Relaxed structures: Fm-3m BaO(100) on Pbam Ca2SnO4(010)

6 cells of BaO(100) on 5 of Ca2SnO4(010), with [03-1] along [10-2]; the film is strained by +3.1% and −0.3% in the plane and −0.7% along its normal. The learned potential PET-MAD placed the film on the substrate, for up to three pairs of terminations. DFT then relaxed up to 6 Å on each side of the interface, with the rest of the substrate held and the rest of the film rigid, and the same atoms of each slab alone.

The interface (42 Ba, 40 Ca, 122 O and 20 Sn atoms), relaxed in r2SCAN+rVV10:
224
Lattice="-6.5358 5.7479 0 -9.8038 -5.7479 0 0 0 50.4" pbc="T T F"
Ca -9.803 -3.573 6.955
Ca -6.535 -3.573 6.955
O -14.706 0.706 6.952
O -11.438 0.706 6.952
O -8.17 0.706 6.952
O -4.902 0.706 6.952
O -1.634 0.706 6.952
Ca -9.803 2.175 6.955
Ca -6.535 2.175 6.955
Ca -3.267 2.175 6.955
O -11.438 -2.159 7.932
O -8.17 -2.159 7.932
O -4.902 -2.159 7.932
O -8.17 3.589 7.932
O -4.902 3.589 7.932
Ca -13.071 -0.454 8.08
Ca -9.803 -0.454 8.08
Ca -6.535 -0.454 8.08
Ca -3.267 -0.454 8.08
Ca -6.535 5.294 8.08
O -9.804 -4.192 9.4
O -13.072 1.556 9.4
O -9.804 1.556 9.4
O -6.537 1.556 9.4
O -3.269 1.556 9.4
Sn -11.438 -2.888 9.836
Sn -8.17 -2.888 9.836
Sn -11.438 2.86 9.836
Sn -8.17 2.86 9.836
Sn -4.902 2.86 9.836
O -13.072 -1.583 10.31
O -9.804 -1.583 10.31
O -6.536 -1.583 10.31
O -3.268 -1.583 10.31
O -6.536 4.165 10.31
Ca -9.804 -5.345 11.593
Ca -13.072 0.403 11.593
Ca -9.804 0.403 11.593
Ca -6.536 0.403 11.593
Ca -3.268 0.403 11.593
O -11.438 -3.66 11.705
O -8.17 -3.66 11.705
O -11.438 2.088 11.705
O -8.17 2.088 11.705
O -4.902 2.088 11.705
O -14.706 -0.786 12.804
O -11.438 -0.786 12.804
O -8.17 -0.786 12.804
O -4.902 -0.786 12.804
O -1.634 -0.786 12.804
Ca -13.072 -2.471 12.916
Ca -9.804 -2.471 12.916
Ca -6.536 -2.471 12.916
Ca -9.804 3.277 12.916
Ca -6.536 3.277 12.916
O -9.804 -4.443 14.199
O -13.072 1.305 14.199
O -9.804 1.305 14.199
O -6.536 1.305 14.199
O -3.268 1.305 14.199
Sn -14.706 0 14.675
Sn -11.438 0 14.675
Sn -8.17 0 14.675
Sn -4.902 0 14.675
Sn -1.634 0 14.675
O -13.072 -1.305 15.15
O -9.804 -1.305 15.15
O -6.536 -1.305 15.15
O -3.268 -1.305 15.15
O -6.536 4.443 15.15
Ca -9.804 -3.277 16.433
Ca -6.536 -3.277 16.433
Ca -9.804 2.471 16.433
Ca -6.536 2.471 16.433
Ca -3.268 2.471 16.433
O -14.706 0.786 16.545
O -11.438 0.786 16.545
O -8.17 0.786 16.545
O -4.902 0.786 16.545
O -1.634 0.786 16.545
O -11.438 -2.088 17.644
O -8.17 -2.088 17.644
O -4.902 -2.088 17.644
O -8.17 3.66 17.644
O -4.902 3.66 17.644
Ca -13.072 -0.403 17.756
Ca -9.804 -0.403 17.756
Ca -6.536 -0.403 17.756
Ca -3.268 -0.403 17.756
Ca -6.536 5.345 17.756
O -9.804 -4.179 19.04
O -13.072 1.569 19.04
O -9.804 1.569 19.04
O -6.536 1.569 19.04
O -3.268 1.569 19.04
Sn -11.438 -2.874 19.515
Sn -8.17 -2.874 19.515
Sn -4.902 -2.874 19.515
Sn -8.17 2.874 19.515
Sn -4.902 2.874 19.515
O -6.534 -1.575 19.919
O -3.256 -1.566 19.931
O -13.071 -1.565 20.004
O -9.816 -1.574 19.966
O -6.54 4.18 19.997
Ca -6.534 0.414 21.126
Ca -9.83 0.4 21.201
Ca -3.24 0.391 21.184
Ca -9.809 -5.345 21.294
Ca -13.066 0.39 21.311
O -11.433 -3.653 21.381
O -8.141 -3.67 21.392
O -11.428 2.087 21.408
O -8.203 2.109 21.405
O -4.915 2.095 21.376
O -8.118 -0.83 22.24
O -4.907 -0.843 22.263
O -11.374 -0.778 22.539
O -14.737 -0.693 22.536
O -1.712 -0.688 22.543
Ca -9.787 -2.498 22.573
Ca -13.101 -2.417 22.555
Ca -6.509 -2.556 22.662
Ca -6.568 3.366 22.651
Ca -9.783 3.252 22.76
O -6.558 1.309 23.702
O -3.393 1.424 23.813
O -9.806 -4.367 23.997
Sn -8.102 -0.032 24.037
Sn -4.913 0.103 23.99
O -12.953 1.237 24.12
O -9.712 1.224 24.091
Sn -1.725 0.219 24.415
Sn -11.38 -0.216 24.499
Sn -14.745 -0.009 24.495
O -13.135 -1.403 24.657
O -9.511 -1.379 24.65
O -6.448 -1.1 24.725
O -3.444 -1.064 24.813
O -6.681 4.534 24.767
O -1.964 0.906 26.365
O -11.244 -0.334 26.543
O -14.74 0.381 26.511
Ba -9.689 -3.136 26.555
Ba -12.537 1.949 26.749
Ba -3.9 3.028 26.689
Ba -7.853 4.009 27.018
Ba -5.128 -0.588 27.22
Ba -8.797 0.573 27.2
O -6.146 1.833 27.241
O -7.495 -1.742 27.462
O -10.107 2.86 27.459
Ba -15.014 0.063 29.477
O -13.606 -2.33 29.556
Ba -11.332 -0.895 29.638
O -9.962 -3.318 29.706
O -7.544 4.458 29.711
O -4.824 -0.326 29.802
O -8.88 0.502 29.777
Ba -2.426 0.985 29.755
O -12.661 1.415 29.781
Ba -6.265 1.995 29.802
Ba -7.619 -1.978 29.879
Ba -10.287 2.869 29.897
Ba -9.865 -3.308 32.498
O -7.414 -1.871 32.498
O -11.227 -0.913 32.498
Ba -4.963 -0.434 32.498
O -15.039 0.045 32.498
Ba -8.776 0.524 32.498
O -2.512 1.003 32.498
Ba -12.588 1.482 32.498
O -6.325 1.961 32.498
O -10.137 2.919 32.498
Ba -3.874 3.398 32.498
Ba -7.687 4.356 32.498
O -9.865 -3.308 35.238
Ba -7.414 -1.871 35.238
Ba -11.227 -0.913 35.238
O -4.963 -0.434 35.238
Ba -15.039 0.045 35.238
O -8.776 0.524 35.238
Ba -2.512 1.003 35.238
O -12.588 1.482 35.238
Ba -6.325 1.961 35.238
Ba -10.137 2.919 35.238
O -3.874 3.398 35.238
O -7.687 4.356 35.238
Ba -9.865 -3.308 37.977
O -7.414 -1.871 37.977
O -11.227 -0.913 37.977
Ba -4.963 -0.434 37.977
O -15.039 0.045 37.977
Ba -8.776 0.524 37.977
O -2.512 1.003 37.977
Ba -12.588 1.482 37.977
O -6.325 1.961 37.977
O -10.137 2.919 37.977
Ba -3.874 3.398 37.977
Ba -7.687 4.356 37.977
Ba -7.409 -1.867 40.732
Ba -11.222 -0.909 40.732
Ba -15.034 0.049 40.732
Ba -2.507 1.006 40.732
Ba -6.32 1.965 40.732
Ba -10.133 2.922 40.732
O -9.878 -3.311 40.789
O -4.976 -0.438 40.789
O -8.789 0.52 40.789
O -12.601 1.478 40.789
O -3.887 3.395 40.789
O -7.699 4.353 40.789
O -7.417 -1.882 43.304
O -11.229 -0.925 43.304
O -15.042 0.034 43.304
O -2.515 0.992 43.304
O -6.327 1.949 43.304
O -10.14 2.908 43.304
Ba -9.867 -3.311 43.431
Ba -4.965 -0.437 43.431
Ba -8.777 0.521 43.431
Ba -12.59 1.479 43.431
Ba -3.875 3.395 43.431
Ba -7.688 4.353 43.431

The strained slab of Fm-3m BaO(100) alone (42 Ba and 42 O atoms), relaxed in r2SCAN+rVV10:
84
Lattice="-6.5358 5.7479 0 -9.8038 -5.7479 0 0 0 30.24" pbc="T T F"
Ba -9.892 -3.335 6.941
Ba -4.99 -0.46 6.943
Ba -8.803 0.497 6.942
Ba -12.614 1.454 6.944
Ba -3.901 3.371 6.942
Ba -7.714 4.329 6.943
O -7.292 -1.805 7.069
O -11.103 -0.847 7.068
O -14.917 0.11 7.069
O -2.389 1.069 7.068
O -6.2 2.025 7.069
O -10.012 2.984 7.069
O -9.86 -3.314 9.564
Ba -7.433 -1.89 9.635
Ba -11.245 -0.933 9.635
O -4.957 -0.44 9.564
Ba -15.058 0.028 9.636
O -8.771 0.518 9.565
Ba -2.531 0.985 9.635
O -12.583 1.476 9.564
Ba -6.343 1.943 9.635
Ba -10.154 2.9 9.637
O -3.868 3.392 9.564
O -7.681 4.349 9.564
Ba -9.863 -3.315 12.387
O -7.412 -1.878 12.387
O -11.225 -0.92 12.387
Ba -4.961 -0.441 12.387
O -15.037 0.038 12.387
Ba -8.774 0.517 12.387
O -2.51 0.996 12.387
Ba -12.586 1.475 12.387
O -6.323 1.954 12.387
O -10.136 2.912 12.387
Ba -3.872 3.391 12.387
Ba -7.685 4.349 12.387
O -9.863 -3.315 15.127
Ba -7.412 -1.878 15.127
Ba -11.225 -0.92 15.127
O -4.961 -0.441 15.127
Ba -15.037 0.038 15.127
O -8.774 0.517 15.127
Ba -2.51 0.996 15.127
O -12.586 1.475 15.127
Ba -6.323 1.954 15.127
Ba -10.136 2.912 15.127
O -3.872 3.391 15.127
O -7.685 4.349 15.127
Ba -9.863 -3.315 17.867
O -7.412 -1.878 17.867
O -11.225 -0.92 17.867
Ba -4.961 -0.441 17.867
O -15.037 0.038 17.867
Ba -8.774 0.517 17.867
O -2.51 0.996 17.867
Ba -12.586 1.475 17.867
O -6.323 1.954 17.867
O -10.136 2.912 17.867
Ba -3.872 3.391 17.867
Ba -7.685 4.349 17.867
Ba -7.407 -1.874 20.622
Ba -11.22 -0.916 20.622
Ba -15.032 0.042 20.622
Ba -2.505 1 20.622
Ba -6.318 1.958 20.622
Ba -10.13 2.916 20.622
O -9.876 -3.318 20.678
O -4.974 -0.444 20.678
O -8.787 0.514 20.678
O -12.599 1.472 20.678
O -3.885 3.388 20.678
O -7.697 4.346 20.678
O -7.415 -1.889 23.193
O -11.227 -0.931 23.193
O -15.04 0.027 23.193
O -2.513 0.985 23.193
O -6.325 1.943 23.193
O -10.138 2.901 23.193
Ba -9.865 -3.317 23.32
Ba -4.963 -0.443 23.32
Ba -8.775 0.515 23.32
Ba -12.588 1.473 23.32
Ba -3.873 3.389 23.32
Ba -7.686 4.347 23.32

The interface (42 Ba, 40 Ca, 122 O and 20 Sn atoms), relaxed in r2SCAN+rVV10:
224
Lattice="-6.5358 5.7479 0 -9.8038 -5.7479 0 0 0 50.4" pbc="T T F"
O -11.44 -1.869 6.791
O -8.172 -1.869 6.791
O -4.905 -1.869 6.791
O -8.172 3.879 6.791
O -4.905 3.879 6.791
Ca -13.074 -0.511 7.027
Ca -9.806 -0.511 7.027
Ca -6.538 -0.511 7.027
Ca -3.27 -0.511 7.027
Ca -6.538 5.237 7.027
O -9.804 -4.233 8.096
O -13.072 1.515 8.096
O -9.804 1.515 8.096
O -6.536 1.515 8.096
O -3.268 1.515 8.096
Sn -11.438 -2.897 8.526
Sn -8.17 -2.897 8.526
Sn -11.438 2.851 8.526
Sn -8.17 2.851 8.526
Sn -4.902 2.851 8.526
O -13.072 -1.609 9.107
O -9.804 -1.609 9.107
O -6.537 -1.609 9.107
O -3.268 -1.609 9.107
O -6.537 4.139 9.107
Ca -9.803 -5.338 10.348
Ca -13.071 0.41 10.348
Ca -9.803 0.41 10.348
Ca -6.535 0.41 10.348
Ca -3.267 0.41 10.348
O -11.438 -3.673 10.408
O -8.17 -3.673 10.408
O -11.438 2.075 10.408
O -8.17 2.075 10.408
O -4.902 2.075 10.408
O -14.707 -0.788 11.525
O -11.439 -0.788 11.525
O -8.171 -0.788 11.525
O -4.903 -0.788 11.525
O -1.635 -0.788 11.525
Ca -13.072 -2.471 11.621
Ca -9.804 -2.471 11.621
Ca -6.536 -2.471 11.621
Ca -9.804 3.277 11.621
Ca -6.536 3.277 11.621
O -9.804 -4.443 12.905
O -13.072 1.305 12.905
O -9.804 1.305 12.905
O -6.536 1.305 12.905
O -3.268 1.305 12.905
Sn -14.706 0 13.38
Sn -11.438 0 13.38
Sn -8.17 0 13.38
Sn -4.902 0 13.38
Sn -1.634 0 13.38
O -13.072 -1.305 13.855
O -9.804 -1.305 13.855
O -6.536 -1.305 13.855
O -3.268 -1.305 13.855
O -6.536 4.443 13.855
Ca -9.804 -3.277 15.139
Ca -6.536 -3.277 15.139
Ca -9.804 2.471 15.139
Ca -6.536 2.471 15.139
Ca -3.268 2.471 15.139
O -14.706 0.786 15.25
O -11.438 0.786 15.25
O -8.17 0.786 15.25
O -4.902 0.786 15.25
O -1.634 0.786 15.25
O -11.438 -2.088 16.35
O -8.17 -2.088 16.35
O -4.902 -2.088 16.35
O -8.17 3.66 16.35
O -4.902 3.66 16.35
Ca -13.072 -0.403 16.461
Ca -9.804 -0.403 16.461
Ca -6.536 -0.403 16.461
Ca -3.268 -0.403 16.461
Ca -6.536 5.345 16.461
O -9.804 -4.179 17.745
O -13.072 1.569 17.745
O -9.804 1.569 17.745
O -6.536 1.569 17.745
O -3.268 1.569 17.745
Sn -11.438 -2.874 18.22
Sn -8.17 -2.874 18.22
Sn -4.902 -2.874 18.22
Sn -8.17 2.874 18.22
Sn -4.902 2.874 18.22
O -13.072 -1.569 18.695
O -9.804 -1.569 18.695
O -6.536 -1.569 18.695
O -3.268 -1.569 18.695
O -6.536 4.179 18.695
Ca -9.807 -5.333 19.997
Ca -13.066 0.401 19.987
Ca -9.798 0.406 19.999
Ca -6.537 0.41 19.991
Ca -3.27 0.414 19.981
O -8.17 -3.662 20.087
O -11.437 -3.647 20.083
O -11.443 2.078 20.082
O -8.168 2.087 20.078
O -4.894 2.101 20.081
O -14.686 -0.786 21.228
O -11.439 -0.771 21.238
O -8.174 -0.789 21.21
O -4.906 -0.796 21.154
O -1.633 -0.798 21.177
Ca -9.809 3.279 21.247
Ca -6.533 3.285 21.247
Ca -13.058 -2.463 21.287
Ca -9.803 -2.452 21.274
Ca -6.54 -2.462 21.266
O -9.859 -4.463 22.505
O -9.766 1.29 22.526
O -6.495 1.28 22.486
O -3.278 1.302 22.522
O -13.078 1.305 22.576
Sn -4.908 -0.038 23.031
Sn -1.679 -0.019 23.046
Sn -14.723 0.039 23.074
Sn -8.136 -0.002 23.089
Sn -11.394 0.067 23.097
O -3.294 -1.365 23.43
O -6.547 -1.375 23.488
O -6.521 4.45 23.533
O -13.013 -1.252 23.647
O -9.807 -1.293 23.582
Ca -10.046 -3.328 24.648
Ca -6.347 2.477 24.615
Ca -6.585 -3.352 24.686
Ca -9.605 2.511 24.679
O -8.311 -4.707 24.832
O -4.861 0.85 24.81
O -8.023 1.004 24.812
Ca -3.346 2.476 24.767
O -1.742 0.786 24.876
O -11.382 1.103 24.88
O -4.872 3.261 26.377
Ba -12.093 -0.77 26.722
O -8.732 3.531 26.659
Ba -6.294 5.37 26.655
O -10.775 -3.032 26.823
Ba -3.581 0.048 26.858
Ba -7.423 1.267 27.333
Ba -8.37 -2.126 27.383
O -13.442 1.42 27.45
O -5.859 -1.023 27.472
Ba -11.126 2.445 27.603
O -9.685 0.189 27.661
Ba -11.005 -3.666 29.61
Ba -4.829 3.011 29.721
O -6.317 5.405 29.688
O -3.459 0.641 29.758
O -8.462 -2.249 29.934
O -12.338 -1.322 29.944
Ba -13.819 0.991 29.922
Ba -5.938 -0.784 30.034
O -7.15 1.707 29.977
Ba -8.601 3.965 29.981
Ba -9.988 0.01 30.096
O -10.974 2.644 30.084
O -10.872 -3.696 32.671
Ba -8.421 -2.259 32.671
Ba -12.233 -1.301 32.671
O -5.97 -0.822 32.671
O -9.782 0.136 32.671
Ba -3.519 0.615 32.671
O -13.595 1.094 32.671
Ba -7.331 1.573 32.671
Ba -11.144 2.531 32.671
O -4.88 3.01 32.671
O -8.693 3.968 32.671
Ba -6.242 5.405 32.671
Ba -10.872 -3.696 35.411
O -8.421 -2.259 35.411
O -12.233 -1.301 35.411
Ba -5.97 -0.822 35.411
Ba -9.782 0.136 35.411
O -3.519 0.615 35.411
Ba -13.595 1.094 35.411
O -7.331 1.573 35.411
O -11.144 2.531 35.411
Ba -4.88 3.01 35.411
Ba -8.693 3.968 35.411
O -6.242 5.405 35.411
O -10.872 -3.696 38.15
Ba -8.421 -2.259 38.15
Ba -12.233 -1.301 38.15
O -5.97 -0.822 38.15
O -9.782 0.136 38.15
Ba -3.519 0.615 38.15
O -13.595 1.094 38.15
Ba -7.331 1.573 38.15
Ba -11.144 2.531 38.15
O -4.88 3.01 38.15
O -8.693 3.968 38.15
Ba -6.242 5.405 38.15
Ba -10.867 -3.692 40.906
Ba -5.965 -0.818 40.906
Ba -9.777 0.14 40.906
Ba -13.59 1.098 40.906
Ba -4.875 3.014 40.906
Ba -8.688 3.972 40.906
O -8.433 -2.262 40.962
O -12.246 -1.304 40.962
O -3.531 0.612 40.962
O -7.344 1.57 40.962
O -11.157 2.528 40.962
O -6.255 5.402 40.962
O -10.874 -3.707 43.477
O -5.972 -0.833 43.477
O -9.785 0.125 43.477
O -13.597 1.083 43.477
O -4.883 2.999 43.477
O -8.695 3.957 43.477
Ba -8.422 -2.261 43.604
Ba -12.235 -1.303 43.604
Ba -3.52 0.613 43.604
Ba -7.333 1.571 43.604
Ba -11.145 2.529 43.604
Ba -6.243 5.403 43.604

The interface (42 Ba, 40 Ca, 122 O and 20 Sn atoms), relaxed in r2SCAN+rVV10:
224
Lattice="-6.5358 5.7479 0 -9.8038 -5.7479 0 0 0 50.4" pbc="T T F"
O -9.804 -4.664 6.752
O -13.072 1.084 6.752
O -9.804 1.084 6.752
O -6.536 1.084 6.752
O -3.268 1.084 6.752
Sn -14.707 -0.036 7.363
Sn -11.439 -0.036 7.363
Sn -8.171 -0.036 7.363
Sn -4.903 -0.036 7.363
Sn -1.635 -0.036 7.363
O -13.072 -1.327 7.731
O -9.804 -1.327 7.731
O -6.536 -1.327 7.731
O -3.268 -1.327 7.731
O -6.536 4.421 7.731
Ca -9.804 -3.281 8.933
Ca -6.536 -3.281 8.933
Ca -9.804 2.467 8.933
Ca -6.536 2.467 8.933
Ca -3.268 2.467 8.933
O -14.707 0.795 9.188
O -11.439 0.795 9.188
O -8.171 0.795 9.188
O -4.904 0.795 9.188
O -1.635 0.795 9.188
O -11.44 -2.093 10.2
O -8.172 -2.093 10.2
O -4.904 -2.093 10.2
O -8.172 3.655 10.2
O -4.904 3.655 10.2
Ca -13.073 -0.406 10.385
Ca -9.805 -0.406 10.385
Ca -6.537 -0.406 10.385
Ca -3.269 -0.406 10.385
Ca -6.537 5.342 10.385
O -9.804 -4.179 11.631
O -13.072 1.569 11.631
O -9.804 1.569 11.631
O -6.536 1.569 11.631
O -3.268 1.569 11.631
Sn -11.438 -2.874 12.073
Sn -8.17 -2.874 12.073
Sn -4.902 -2.874 12.073
Sn -8.17 2.874 12.073
Sn -4.902 2.874 12.073
O -13.072 -1.569 12.548
O -9.804 -1.569 12.548
O -6.536 -1.569 12.548
O -3.268 -1.569 12.548
O -6.536 4.179 12.548
Ca -9.804 -5.345 13.832
Ca -13.072 0.403 13.832
Ca -9.804 0.403 13.832
Ca -6.536 0.403 13.832
Ca -3.268 0.403 13.832
O -11.438 -3.66 13.944
O -8.17 -3.66 13.944
O -11.438 2.088 13.944
O -8.17 2.088 13.944
O -4.902 2.088 13.944
O -14.706 -0.786 15.043
O -11.438 -0.786 15.043
O -8.17 -0.786 15.043
O -4.902 -0.786 15.043
O -1.634 -0.786 15.043
Ca -13.072 -2.471 15.155
Ca -9.804 -2.471 15.155
Ca -6.536 -2.471 15.155
Ca -9.804 3.277 15.155
Ca -6.536 3.277 15.155
O -9.804 -4.443 16.438
O -13.072 1.305 16.438
O -9.804 1.305 16.438
O -6.536 1.305 16.438
O -3.268 1.305 16.438
Sn -14.706 0 16.913
Sn -11.438 0 16.913
Sn -8.17 0 16.913
Sn -4.902 0 16.913
Sn -1.634 0 16.913
O -13.072 -1.305 17.389
O -9.804 -1.305 17.389
O -6.536 -1.305 17.389
O -3.268 -1.305 17.389
O -6.536 4.443 17.389
Ca -9.804 -3.277 18.672
Ca -6.536 -3.277 18.672
Ca -9.804 2.471 18.672
Ca -6.536 2.471 18.672
Ca -3.268 2.471 18.672
O -14.706 0.786 18.784
O -11.438 0.786 18.784
O -8.17 0.786 18.784
O -4.902 0.786 18.784
O -1.634 0.786 18.784
O -4.903 -2.077 19.823
O -8.166 3.686 19.837
O -11.44 -2.112 19.916
O -8.176 -2.11 19.872
O -4.895 3.659 19.897
Ca -13.069 -0.42 19.973
Ca -9.806 -0.426 19.954
Ca -6.543 -0.408 19.963
Ca -3.27 -0.378 20.011
Ca -6.527 5.36 20.01
O -13.092 1.566 21.249
O -9.802 1.59 21.188
O -6.511 1.595 21.247
O -9.814 -4.177 21.357
O -3.263 1.59 21.36
Sn -4.909 -2.872 21.671
Sn -8.16 2.899 21.684
Sn -11.437 -2.852 21.822
Sn -8.169 -2.874 21.762
Sn -4.902 2.914 21.791
O -6.529 -1.574 22.146
O -9.773 -1.559 22.183
O -3.293 -1.556 22.166
O -13.07 -1.532 22.224
O -6.551 4.213 22.196
Ca -13.066 0.447 23.408
Ca -9.735 0.414 23.352
Ca -6.502 0.407 23.401
O -11.425 2.096 23.538
O -8.189 2.127 23.534
Ca -9.854 -5.318 23.571
Ca -3.304 0.52 23.59
O -8.132 -3.604 23.697
O -4.931 2.217 23.71
O -11.433 -3.524 23.771
Ca -9.861 3.457 24.47
O -11.358 -0.582 24.626
O -4.92 -0.687 24.691
O -1.75 -0.705 24.681
O -8.046 -0.601 24.684
Ca -6.704 3.452 24.72
Ca -6.406 -2.34 24.757
Ca -9.652 -2.143 24.77
Ca -13.065 -2.037 24.83
O -14.762 -0.618 24.803
O -7.6 2.454 26.735
O -5.554 -3.12 26.826
Ba -6.502 0.007 26.911
Ba -10.71 0.36 26.916
Ba -7.914 -4.618 26.958
O -9.337 -2.337 27.046
O -12.788 -1.181 27.339
Ba -2.594 -1.154 27.27
Ba -11.57 -3.526 27.461
O -4.224 1.137 27.524
Ba -5.393 3.495 27.638
O -0.381 -0.02 27.682
Ba -5.34 -2.867 29.668
Ba -8.984 -1.904 29.746
O -6.69 -0.454 29.823
O -10.427 0.489 29.839
O -7.656 -4.327 29.926
O -2.894 -1.519 29.94
O -11.511 -3.334 30.019
Ba -12.737 -0.886 30.021
Ba -8.066 1.936 29.995
Ba -4.241 0.872 30.072
O -5.633 3.294 30.117
Ba -0.259 0.087 30.155
Ba -7.716 -4.302 32.723
Ba -11.529 -3.344 32.723
O -5.265 -2.865 32.723
O -9.078 -1.907 32.723
Ba -2.814 -1.428 32.723
O -12.89 -0.949 32.723
Ba -6.627 -0.47 32.723
O -0.363 0.009 32.723
Ba -10.44 0.488 32.723
O -4.176 0.967 32.723
O -7.989 1.925 32.723
Ba -5.538 3.362 32.723
O -7.716 -4.302 35.463
O -11.529 -3.344 35.463
Ba -5.265 -2.865 35.463
Ba -9.078 -1.907 35.463
O -2.814 -1.428 35.463
Ba -12.89 -0.949 35.463
O -6.627 -0.47 35.463
Ba -0.363 0.009 35.463
O -10.44 0.488 35.463
Ba -4.176 0.967 35.463
Ba -7.989 1.925 35.463
O -5.538 3.362 35.463
Ba -7.716 -4.302 38.202
Ba -11.529 -3.344 38.202
O -5.265 -2.865 38.202
O -9.078 -1.907 38.202
Ba -2.814 -1.428 38.202
O -12.89 -0.949 38.202
Ba -6.627 -0.47 38.202
O -0.363 0.009 38.202
Ba -10.44 0.488 38.202
O -4.176 0.967 38.202
O -7.989 1.925 38.202
Ba -5.538 3.362 38.202
O -7.729 -4.305 41.014
O -11.541 -3.347 41.014
Ba -5.26 -2.861 40.958
Ba -9.073 -1.903 40.958
O -2.827 -1.431 41.014
Ba -12.885 -0.945 40.958
O -6.64 -0.473 41.014
Ba -0.358 0.013 40.958
O -10.452 0.485 41.014
Ba -4.171 0.971 40.958
Ba -7.984 1.929 40.958
O -5.55 3.359 41.014
O -5.268 -2.876 43.529
O -9.08 -1.918 43.529
O -12.893 -0.96 43.529
O -0.366 -0.002 43.529
O -4.178 0.956 43.529
O -7.991 1.914 43.529
Ba -7.718 -4.304 43.656
Ba -11.53 -3.346 43.656
Ba -2.816 -1.43 43.656
Ba -6.628 -0.472 43.656
Ba -10.441 0.486 43.656
Ba -5.539 3.36 43.656
